Relaxed point defects in Ge8Te7Se (R3m)

Each is one defect in a periodic cell, named by the atoms that it adds and removes. Nearby atoms may have rearranged, and its site needn't be the most stable one. Unless it was free, the lattice is the bulk crystal's, which may come from another functional.

One interstitial Sn atom (Ge32Se4SnTe28, charge +2), loosely relaxed in r2SCAN+rVV10:
65
Lattice="-8.2838 -4.7827 7.2076 0 9.5653 7.2076 -8.2838 4.7827 -7.2076" pbc="T T T"
Ge -8.277 5.031 -6.837
Te -10.386 3.462 -5.088
Te -6.181 3.462 -5.086
Te -8.283 7.197 -4.986
Te -10.338 1.079 -1.544
Te -6.233 1.079 -1.542
Te -12.408 4.649 -1.547
Te -4.158 4.649 -1.545
Te -8.287 4.686 -1.506
Te -10.351 8.285 -1.542
Te -6.218 8.285 -1.539
Te -8.283 11.874 -1.292
Te -14.467 1.179 -1.225
Te -2.097 1.177 -1.223
Ge -8.279 7.172 -0.066
Ge -12.339 0.016 0.046
Ge -8.279 0.091 0.005
Ge -2.1 3.671 0.025
Ge -4.222 0.017 0.053
Ge -10.316 3.691 0.064
Ge -6.247 3.695 0.06
Te -10.342 5.861 2.018
Te -6.224 5.866 2.019
Te -12.341 9.434 2.01
Te -4.213 9.432 2.021
Te -8.285 2.25 2.055
Te -14.515 5.916 2.086
Te -2.055 5.92 2.095
Se -12.447 2.348 2.25
Se -8.28 9.487 2.221
Se -4.122 2.349 2.25
Ge -12.381 4.71 3.493
Ge -4.179 4.708 3.499
Ge -12.397 -2.336 3.65
Ge -4.157 -2.331 3.65
Ge -8.275 -2.081 3.605
Ge -10.459 1.377 3.596
Ge -6.105 1.37 3.597
Ge -8.277 4.871 3.559
Ge -2.484 8.147 3.602
Ge -14.092 8.16 3.57
Ge -10.185 8.535 3.61
Ge -6.367 8.536 3.606
Ge -8.276 11.914 3.58
Ge -14.386 1.412 3.675
Ge -2.175 1.408 3.669
Te -8.287 -0.171 5.638
Te -10.406 3.485 5.559
Te -6.167 3.484 5.567
Te -8.287 7.052 5.594
Te -12.544 7.185 5.63
Te -4.04 7.174 5.649
Ge -8.286 2.521 7.07
Ge -6.179 -1.108 7.225
Ge -12.431 2.468 7.163
Ge -4.128 2.468 7.161
Ge -10.271 6.024 7.24
Ge -6.312 6.003 7.253
Ge -14.452 6.126 7.321
Ge -2.113 6.124 7.321
Se -8.305 4.747 8.409
Te -6.217 8.207 9.25
Te -10.345 8.202 9.254
Ge -8.277 0.201 10.943
Sn -8.286 4.705 11.14

One interstitial Sn atom (Ge32Se4SnTe28), loosely relaxed in r2SCAN+rVV10:
65
Lattice="-8.2838 -4.7827 7.2076 0 9.5653 7.2076 -8.2838 4.7827 -7.2076" pbc="T T T"
Ge -8.244 4.965 -6.999
Te -6.181 3.429 -5.114
Te -10.344 3.491 -5.077
Te -8.279 7.148 -5.047
Te -4.152 4.622 -1.564
Te -6.231 8.261 -1.603
Te -10.325 1.078 -1.494
Te -6.224 1.074 -1.511
Te -12.399 4.669 -1.485
Te -8.287 4.69 -1.485
Te -10.336 8.302 -1.532
Te -8.235 11.868 -1.384
Te -14.394 1.109 -1.331
Te -2.122 1.177 -1.279
Ge -8.267 7.197 -0.064
Ge -12.324 0.006 0.089
Ge -4.195 0.032 0.099
Ge -8.274 0.129 0.089
Ge -10.312 3.727 0.124
Ge -6.234 3.702 0.064
Ge -2.073 3.659 0.056
Ge -14.466 3.755 0.126
Ge -10.344 10.956 0.141
Te -4.249 9.43 1.929
Te -8.273 2.227 2.045
Te -10.351 5.878 2.04
Te -6.226 5.864 2.017
Te -2.045 5.887 2.008
Te -14.507 5.99 2.092
Te -12.375 9.466 2.102
Se -12.443 2.301 2.198
Se -4.11 2.352 2.287
Se -8.321 9.479 2.277
Ge -4.173 4.734 3.502
Ge -12.425 4.786 3.52
Ge -2.592 8.079 3.531
Ge -12.384 -2.353 3.649
Ge -4.129 -2.308 3.643
Ge -10.467 1.334 3.573
Ge -14.356 1.378 3.617
Ge -6.097 1.369 3.625
Ge -8.278 4.925 3.611
Ge -6.39 8.546 3.634
Ge -8.255 11.911 3.592
Ge -8.212 -2.212 3.668
Ge -2.148 1.435 3.693
Ge -10.257 8.563 3.711
Ge -14.242 8.507 3.904
Te -10.387 3.424 5.497
Te -6.158 3.46 5.552
Te -8.282 7.041 5.555
Te -12.481 7.079 5.648
Te -8.284 -0.17 5.701
Te -4.04 7.204 5.726
Ge -8.301 2.449 7.066
Ge -12.413 2.476 7.115
Ge -4.121 2.517 7.198
Ge -6.301 6.04 7.245
Ge -14.405 6.095 7.301
Ge -10.331 6.088 7.267
Se -8.328 4.744 8.251
Te -6.207 8.148 9.235
Te -10.291 8.129 9.277
Sn -8.56 4.642 10.847
Ge -8.227 0.192 10.873

One interstitial Sn atom (Ge32Se4SnTe28, charge -2), loosely relaxed in r2SCAN+rVV10:
65
Lattice="-8.2838 -4.7827 7.2076 0 9.5653 7.2076 -8.2838 4.7827 -7.2076" pbc="T T T"
Te -10.348 3.486 -5.128
Te -6.186 3.62 -5.063
Te -8.291 7.064 -5.142
Ge -8.285 2.395 -3.608
Ge -8.262 9.616 -3.527
Ge -6.502 5.973 -3.379
Te -12.429 4.69 -1.687
Te -6.196 1.114 -1.511
Te -2.093 1.111 -1.513
Te -8.292 11.826 -1.475
Te -8.237 4.719 -1.443
Te -4.151 4.729 -1.352
Te -10.372 8.242 -1.442
Te -6.278 8.301 -1.304
Ge -4.137 0.044 0.004
Ge -8.296 0.128 -0.001
Ge -14.47 3.723 0.076
Ge -10.383 3.714 0.074
Ge -8.339 7.152 0.12
Ge -10.369 10.898 0.141
Ge -6.202 10.857 0.134
Ge -6.261 3.746 0.177
Ge -2.031 3.742 0.168
Ge -12.426 7.319 0.173
Ge -4.137 7.325 0.183
Se -12.432 2.352 0.845
Te -6.228 -1.304 2.077
Te -10.388 -1.161 2.141
Te -8.282 2.282 2.057
Te -14.46 5.725 2.097
Te -10.401 5.72 2.09
Te -12.426 9.396 2.092
Te -6.217 5.859 2.162
Te -2.072 5.854 2.157
Te -4.143 9.556 2.197
Se -4.144 2.29 2.335
Se -8.23 9.511 2.289
Sn -12.431 2.239 3.347
Ge -8.283 -2.383 3.596
Ge -4.137 4.724 3.635
Ge -10.213 8.512 3.634
Ge -12.421 -2.151 3.711
Ge -4.141 -2.225 3.671
Ge -6.1 1.383 3.736
Ge -2.185 1.387 3.735
Ge -12.425 4.841 3.74
Ge -8.306 4.835 3.677
Ge -6.307 8.591 3.694
Ge -10.062 1.218 3.835
Te -14.538 10.584 5.542
Te -10.325 10.582 5.547
Te -8.278 7.039 5.729
Te -8.341 -0.078 5.758
Te -6.202 3.454 5.758
Te -12.427 6.995 5.77
Te -4.148 7.081 5.781
Te -10.29 3.509 5.898
Ge -12.433 9.517 7.143
Ge -8.268 -4.652 7.209
Ge -8.22 2.363 7.319
Ge -10.365 6.092 7.345
Ge -6.196 6.111 7.356
Se -8.342 4.715 9.487
Ge -6.352 3.727 10.831
Ge -10.254 3.797 10.898

One interstitial Sn atom (Ge32Se4SnTe28, charge -1, atomic moments summing to 0.6 μB), loosely relaxed in r2SCAN+rVV10:
65
Lattice="-8.2838 -4.7827 7.2076 0 9.5653 7.2076 -8.2838 4.7827 -7.2076" pbc="T T T"
Te -8.32 7.054 -5.169
Te -10.358 3.483 -5.129
Te -6.197 3.592 -5.055
Ge -6.584 5.872 -3.459
Te -12.428 4.666 -1.658
Te -6.197 1.116 -1.511
Te -2.094 1.111 -1.516
Te -8.212 4.746 -1.462
Te -10.372 8.25 -1.456
Te -8.296 11.823 -1.491
Te -4.144 4.728 -1.308
Te -6.253 8.344 -1.289
Ge -4.14 0.034 -0.007
Ge -8.288 0.098 -0.019
Ge -10.372 3.694 0.081
Ge -8.328 7.206 0.119
Ge -10.376 10.895 0.134
Ge -6.207 10.857 0.112
Ge -6.254 3.749 0.178
Ge -2.034 3.742 0.169
Ge -12.422 7.316 0.157
Ge -4.128 7.357 0.221
Se -12.45 2.414 0.937
Te -8.245 2.276 2.047
Te -6.218 -1.305 2.078
Te -14.435 5.712 2.111
Te -10.411 5.705 2.092
Te -12.425 9.396 2.085
Te -10.379 -1.169 2.158
Te -6.216 5.868 2.155
Te -2.065 5.858 2.153
Te -4.142 9.58 2.206
Se -4.146 2.3 2.315
Se -8.243 9.511 2.29
Sn -12.455 2.182 3.468
Ge -4.135 4.747 3.634
Ge -10.229 8.504 3.636
Ge -8.304 11.937 3.587
Ge -12.416 -2.159 3.737
Ge -4.141 -2.237 3.667
Ge -6.084 1.389 3.718
Ge -2.208 1.39 3.714
Ge -16.543 4.833 3.666
Ge -8.301 4.84 3.661
Ge -6.309 8.598 3.692
Ge -10.009 1.157 3.775
Ge -12.413 4.84 3.781
Te -14.526 10.577 5.557
Te -10.336 10.573 5.563
Te -8.373 -0.047 5.725
Te -6.197 3.463 5.749
Te -8.271 7.041 5.723
Te -12.427 7.028 5.767
Te -4.145 7.08 5.772
Te -10.304 3.555 5.914
Ge -8.275 -4.685 7.186
Ge -12.43 9.542 7.161
Ge -6.217 -1.067 7.299
Ge -8.226 2.415 7.324
Ge -10.359 6.095 7.325
Ge -6.188 6.109 7.35
Se -8.33 4.719 9.487
Ge -6.338 3.725 10.837
Ge -8.269 7.159 10.788
Ge -10.252 3.804 10.895

One interstitial Sn atom (Ge32Se4SnTe28, charge +1, atomic moments summing to 0.5 μB), relaxed in r2SCAN+rVV10:
65
Lattice="-8.2838 -4.7827 7.2076 0 9.5653 7.2076 -8.2838 4.7827 -7.2076" pbc="T T T"
Ge -8.269 5.01 -6.898
Te -10.371 3.452 -5.092
Te -6.184 3.45 -5.086
Te -8.282 7.181 -5.02
Te -10.348 8.284 -1.554
Te -6.218 8.285 -1.554
Te -10.33 1.071 -1.517
Te -6.234 1.076 -1.515
Te -12.405 4.644 -1.539
Te -8.288 4.687 -1.497
Te -4.158 4.652 -1.537
Te -14.444 1.148 -1.26
Te -8.269 11.879 -1.346
Te -2.115 1.164 -1.238
Ge -8.279 7.179 -0.066
Ge -14.455 3.647 0.032
Ge -2.1 3.651 0.041
Ge -12.344 -0.006 0.061
Ge -4.213 0.016 0.082
Ge -8.279 0.116 0.056
Ge -10.318 3.706 0.084
Ge -6.243 3.71 0.072
Te -10.349 5.869 2.027
Te -6.221 5.876 2.026
Te -12.347 9.448 2.009
Te -4.211 9.444 2.015
Te -8.28 2.246 2.058
Te -2.056 5.911 2.06
Te -14.513 5.951 2.084
Se -12.455 2.35 2.243
Se -4.117 2.348 2.248
Se -8.288 9.477 2.264
Ge -12.397 4.743 3.512
Ge -4.174 4.737 3.508
Ge -4.148 -2.342 3.648
Ge -8.261 -2.094 3.607
Ge -10.466 1.386 3.605
Ge -6.094 1.381 3.612
Ge -8.28 4.912 3.585
Ge -2.484 8.143 3.596
Ge -14.137 8.233 3.625
Ge -10.22 8.545 3.647
Ge -6.363 8.54 3.642
Ge -8.274 11.894 3.576
Ge -12.398 -2.338 3.67
Ge -14.386 1.407 3.664
Ge -2.168 1.409 3.665
Te -10.403 3.472 5.539
Te -6.157 3.475 5.545
Te -8.29 -0.23 5.631
Te -8.289 7.068 5.564
Te -12.501 7.151 5.676
Te -4.064 7.171 5.69
Ge -8.279 2.495 7.065
Ge -12.423 2.493 7.169
Ge -4.125 2.49 7.173
Ge -6.315 6.023 7.241
Ge -14.449 6.124 7.323
Ge -10.286 6.06 7.256
Ge -2.09 6.127 7.318
Se -8.31 4.703 8.347
Te -6.205 8.186 9.233
Te -10.343 8.187 9.254
Ge -8.268 0.211 10.907
Sn -8.354 4.71 11.011

One interstitial Sn atom (Ge32Se4SnTe28, charge +2), relaxed in HSE06:
65
Lattice="-8.2838 -4.7827 7.2076 0 9.5653 7.2076 -8.2838 4.7827 -7.2076" pbc="T T T"
Ge -8.278 5.045 -6.833
Te -10.387 3.446 -5.107
Te -6.177 3.446 -5.105
Te -8.283 7.211 -4.994
Te -10.331 1.069 -1.558
Te -6.237 1.073 -1.555
Te -12.411 4.645 -1.552
Te -10.361 8.279 -1.559
Te -6.207 8.279 -1.556
Te -4.155 4.648 -1.548
Te -8.286 4.683 -1.496
Te -8.284 11.883 -1.309
Te -14.479 1.179 -1.233
Te -2.085 1.18 -1.23
Ge -8.279 7.141 -0.094
Ge -4.207 -0.002 0.015
Ge -8.279 0.097 0.01
Ge -14.458 3.657 0.013
Ge -2.105 3.655 0.022
Ge -10.318 3.705 0.078
Ge -6.244 3.708 0.072
Te -10.351 -1.346 2.043
Te -6.212 -1.34 2.04
Te -10.342 5.852 2.004
Te -6.227 5.859 2.006
Te -12.333 9.43 2.013
Te -4.221 9.43 2.027
Te -8.284 2.25 2.059
Te -14.507 5.909 2.104
Te -2.064 5.916 2.113
Se -4.118 2.358 2.25
Se -8.28 9.504 2.237
Se -12.451 2.357 2.251
Ge -12.375 4.676 3.484
Ge -4.186 4.678 3.487
Ge -8.274 11.863 3.541
Ge -8.277 -2.048 3.594
Ge -10.458 1.396 3.618
Ge -6.102 1.39 3.62
Ge -8.278 4.878 3.555
Ge -2.493 8.146 3.612
Ge -14.081 8.155 3.574
Ge -10.188 8.548 3.63
Ge -6.364 8.549 3.625
Ge -12.397 -2.332 3.651
Ge -4.156 -2.327 3.651
Ge -14.394 1.424 3.687
Ge -2.167 1.422 3.68
Te -8.287 -0.197 5.627
Te -10.398 3.481 5.567
Te -6.175 3.48 5.572
Te -8.286 7.052 5.596
Te -12.566 7.197 5.634
Te -4.024 7.188 5.655
Ge -8.285 2.516 7.075
Ge -12.433 2.47 7.16
Ge -4.126 2.47 7.159
Ge -12.354 9.56 7.212
Ge -10.253 6.028 7.262
Ge -6.331 6.011 7.281
Ge -14.473 6.141 7.332
Ge -2.094 6.137 7.33
Se -8.307 4.757 8.421
Ge -8.279 0.207 10.951
Sn -8.283 4.704 11.17

One interstitial Sn atom (Ge32Se4SnTe28, charge +1, atomic moments summing to 0.5 μB), relaxed in HSE06:
65
Lattice="-8.2838 -4.7827 7.2076 0 9.5653 7.2076 -8.2838 4.7827 -7.2076" pbc="T T T"
Ge -8.268 5.014 -6.909
Te -10.37 3.444 -5.107
Te -6.181 3.439 -5.101
Te -8.282 7.188 -5.026
Te -10.357 8.279 -1.571
Te -6.209 8.278 -1.571
Te -10.334 1.07 -1.526
Te -6.231 1.074 -1.524
Te -12.408 4.643 -1.541
Te -4.154 4.648 -1.538
Te -8.286 4.69 -1.481
Te -8.263 11.89 -1.367
Te -14.451 1.142 -1.281
Te -2.104 1.16 -1.26
Ge -8.279 7.152 -0.098
Ge -4.199 -0.005 0.048
Ge -14.45 3.622 0.022
Ge -2.102 3.626 0.033
Ge -8.279 0.129 0.062
Ge -10.321 3.724 0.101
Ge -6.24 3.724 0.091
Te -10.347 5.868 2.016
Te -6.223 5.874 2.014
Te -12.346 9.446 2.017
Te -4.211 9.441 2.02
Te -8.282 2.247 2.058
Te -14.511 5.949 2.096
Te -2.056 5.91 2.064
Se -12.457 2.368 2.254
Se -4.115 2.366 2.257
Se -8.289 9.495 2.285
Ge -12.399 4.712 3.495
Ge -4.17 4.708 3.491
Ge -8.273 11.849 3.55
Ge -4.147 -2.335 3.644
Ge -8.255 -2.085 3.597
Ge -10.465 1.398 3.62
Ge -6.094 1.393 3.625
Ge -8.279 4.923 3.587
Ge -2.503 8.125 3.607
Ge -14.131 8.225 3.643
Ge -12.398 -2.332 3.671
Ge -14.392 1.42 3.676
Ge -2.162 1.422 3.674
Ge -10.227 8.563 3.674
Ge -6.357 8.558 3.669
Te -10.4 3.468 5.541
Te -6.161 3.47 5.545
Te -8.291 -0.245 5.622
Te -8.289 7.064 5.571
Te -12.516 7.156 5.69
Te -4.049 7.182 5.7
Ge -8.279 2.5 7.062
Ge -12.425 2.495 7.168
Ge -4.124 2.492 7.171
Ge -12.358 9.536 7.237
Ge -6.332 6.028 7.268
Ge -14.465 6.141 7.335
Ge -10.275 6.068 7.283
Ge -2.071 6.147 7.327
Se -8.316 4.709 8.356
Te -6.204 8.193 9.225
Te -10.338 8.194 9.259
Ge -8.269 0.214 10.913
Sn -8.367 4.703 11.024

One interstitial Sn atom (Ge32Se4SnTe28), relaxed in HSE06:
65
Lattice="-8.2838 -4.7827 7.2076 0 9.5653 7.2076 -8.2838 4.7827 -7.2076" pbc="T T T"
Ge -8.243 4.97 -7.007
Te -6.176 3.417 -5.124
Te -10.346 3.476 -5.097
Te -8.275 7.157 -5.052
Te -4.143 4.623 -1.566
Te -10.35 8.298 -1.551
Te -6.218 8.261 -1.614
Te -10.328 1.079 -1.495
Te -6.228 1.068 -1.518
Te -12.403 4.68 -1.485
Te -8.291 4.699 -1.467
Te -8.227 11.881 -1.392
Te -14.413 1.112 -1.344
Te -2.087 1.186 -1.311
Ge -8.268 7.172 -0.096
Ge -2.069 3.635 0.044
Ge -12.348 -0.023 0.051
Ge -4.174 0.016 0.057
Ge -8.271 0.14 0.102
Ge -10.319 3.748 0.14
Ge -6.23 3.721 0.078
Ge -14.469 3.755 0.128
Ge -10.321 10.962 0.149
Te -4.255 9.431 1.93
Te -8.273 2.236 2.049
Te -10.347 5.887 2.033
Te -6.227 5.86 2.009
Te -2.051 5.873 2.011
Te -14.505 5.977 2.089
Te -12.373 9.471 2.115
Se -12.442 2.314 2.21
Se -4.113 2.368 2.292
Se -8.32 9.504 2.303
Ge -4.173 4.707 3.487
Ge -12.424 4.752 3.495
Ge -2.601 8.069 3.521
Ge -4.137 -2.311 3.631
Ge -10.467 1.341 3.59
Ge -14.363 1.393 3.636
Ge -6.096 1.37 3.637
Ge -8.279 4.937 3.613
Ge -8.259 11.866 3.559
Ge -12.382 -2.345 3.659
Ge -8.219 -2.186 3.685
Ge -2.145 1.444 3.697
Ge -10.261 8.58 3.728
Ge -6.384 8.567 3.658
Ge -14.24 8.497 3.927
Te -10.388 3.406 5.498
Te -6.163 3.438 5.544
Te -8.277 7.05 5.55
Te -8.286 -0.18 5.7
Te -12.485 7.08 5.668
Te -4.013 7.22 5.73
Ge -8.306 2.44 7.077
Ge -12.42 2.486 7.123
Ge -4.123 2.512 7.193
Ge -6.319 6.037 7.269
Ge -14.418 6.116 7.313
Ge -10.317 6.081 7.297
Se -8.332 4.747 8.258
Te -6.202 8.155 9.222
Te -10.287 8.132 9.279
Ge -8.232 0.196 10.872
Sn -8.567 4.626 10.854

One interstitial Sn atom (Ge32Se4SnTe28, charge -1, atomic moments summing to 0.5 μB), loosely relaxed in HSE06:
65
Lattice="-8.2838 -4.7827 7.2076 0 9.5653 7.2076 -8.2838 4.7827 -7.2076" pbc="T T T"
Te -8.318 7.058 -5.166
Te -10.361 3.484 -5.135
Te -6.202 3.585 -5.051
Ge -6.574 5.863 -3.461
Te -12.429 4.685 -1.656
Te -6.208 1.116 -1.522
Te -2.081 1.112 -1.525
Te -10.377 8.247 -1.459
Te -8.298 11.823 -1.49
Te -8.207 4.758 -1.447
Te -4.149 4.753 -1.32
Te -6.232 8.35 -1.304
Ge -8.288 0.095 -0.019
Ge -14.482 3.72 0.122
Ge -10.385 3.7 0.117
Ge -8.313 7.17 0.082
Ge -6.205 10.838 0.099
Ge -6.241 3.769 0.186
Ge -2.051 3.765 0.176
Ge -12.424 7.321 0.167
Ge -4.134 7.362 0.214
Ge -10.377 10.912 0.151
Se -12.448 2.418 0.931
Te -8.244 2.28 2.045
Te -6.214 -1.302 2.07
Te -14.43 5.716 2.108
Te -10.418 5.711 2.093
Te -6.224 5.858 2.146
Te -2.062 5.85 2.143
Te -12.427 9.401 2.089
Te -10.373 -1.189 2.157
Te -4.142 9.594 2.211
Se -4.144 2.328 2.338
Se -8.246 9.532 2.303
Sn -12.444 2.166 3.45
Ge -4.136 4.701 3.601
Ge -8.299 11.899 3.558
Ge -12.42 -2.152 3.741
Ge -4.141 -2.222 3.677
Ge -6.084 1.407 3.737
Ge -2.198 1.408 3.733
Ge -16.537 4.83 3.662
Ge -8.308 4.834 3.654
Ge -10.229 8.506 3.652
Ge -6.303 8.611 3.708
Ge -10.007 1.12 3.75
Ge -12.415 4.845 3.8
Te -14.525 10.561 5.55
Te -10.336 10.557 5.555
Te -8.382 -0.026 5.741
Te -6.196 3.461 5.745
Te -8.271 7.042 5.72
Te -12.428 7.032 5.777
Te -4.147 7.09 5.79
Te -10.33 3.563 5.9
Ge -8.275 -4.682 7.189
Ge -12.43 9.539 7.167
Ge -4.139 9.569 7.17
Ge -8.245 2.385 7.287
Ge -10.36 6.073 7.31
Ge -6.188 6.125 7.368
Se -8.326 4.742 9.504
Ge -8.268 7.12 10.76
Ge -6.337 3.727 10.855
Ge -10.257 3.819 10.916

One interstitial Sn atom (Ge32Se4SnTe28, charge -2), relaxed in HSE06:
65
Lattice="-8.2838 -4.7827 7.2076 0 9.5653 7.2076 -8.2838 4.7827 -7.2076" pbc="T T T"
Te -10.352 3.489 -5.131
Te -6.188 3.607 -5.068
Te -8.281 7.066 -5.131
Ge -8.255 9.614 -3.531
Ge -6.483 5.964 -3.374
Te -12.43 4.711 -1.679
Te -6.208 1.114 -1.523
Te -2.081 1.11 -1.524
Te -8.293 11.83 -1.475
Te -8.239 4.728 -1.419
Te -4.152 4.748 -1.364
Te -10.379 8.243 -1.442
Te -6.263 8.296 -1.327
Ge -8.299 0.131 0.001
Ge -14.452 3.729 0.108
Ge -10.398 3.718 0.107
Ge -8.33 7.115 0.086
Ge -6.194 10.849 0.122
Ge -6.253 3.764 0.178
Ge -2.04 3.759 0.174
Ge -12.426 7.328 0.185
Ge -4.14 7.323 0.167
Ge -10.369 10.917 0.159
Se -12.432 2.343 0.831
Te -6.223 -1.3 2.073
Te -10.385 -1.179 2.134
Te -8.287 2.286 2.062
Te -14.454 5.731 2.103
Te -10.409 5.725 2.094
Te -2.068 5.846 2.146
Te -6.224 5.851 2.148
Te -12.429 9.403 2.093
Te -4.143 9.568 2.194
Se -8.236 9.534 2.302
Se -4.144 2.312 2.365
Sn -12.427 2.237 3.32
Ge -4.14 4.677 3.599
Ge -10.216 8.515 3.648
Ge -8.277 11.922 3.569
Ge -4.141 -2.205 3.685
Ge -12.422 -2.147 3.708
Ge -8.314 4.832 3.671
Ge -6.301 8.605 3.704
Ge -10.075 1.199 3.829
Ge -6.108 1.402 3.763
Ge -2.173 1.406 3.763
Ge -12.425 4.849 3.76
Te -14.538 10.569 5.534
Te -10.324 10.567 5.536
Te -8.279 7.041 5.726
Te -8.339 -0.072 5.787
Te -6.199 3.453 5.759
Te -12.428 6.995 5.77
Te -4.148 7.094 5.8
Te -10.308 3.505 5.878
Ge -12.43 9.514 7.144
Ge -8.265 -4.649 7.211
Ge -4.138 9.579 7.176
Ge -8.233 2.323 7.288
Ge -10.371 6.08 7.33
Ge -6.197 6.131 7.373
Se -8.335 4.741 9.504
Ge -6.349 3.73 10.848
Ge -8.286 7.138 10.772
Ge -10.26 3.813 10.912
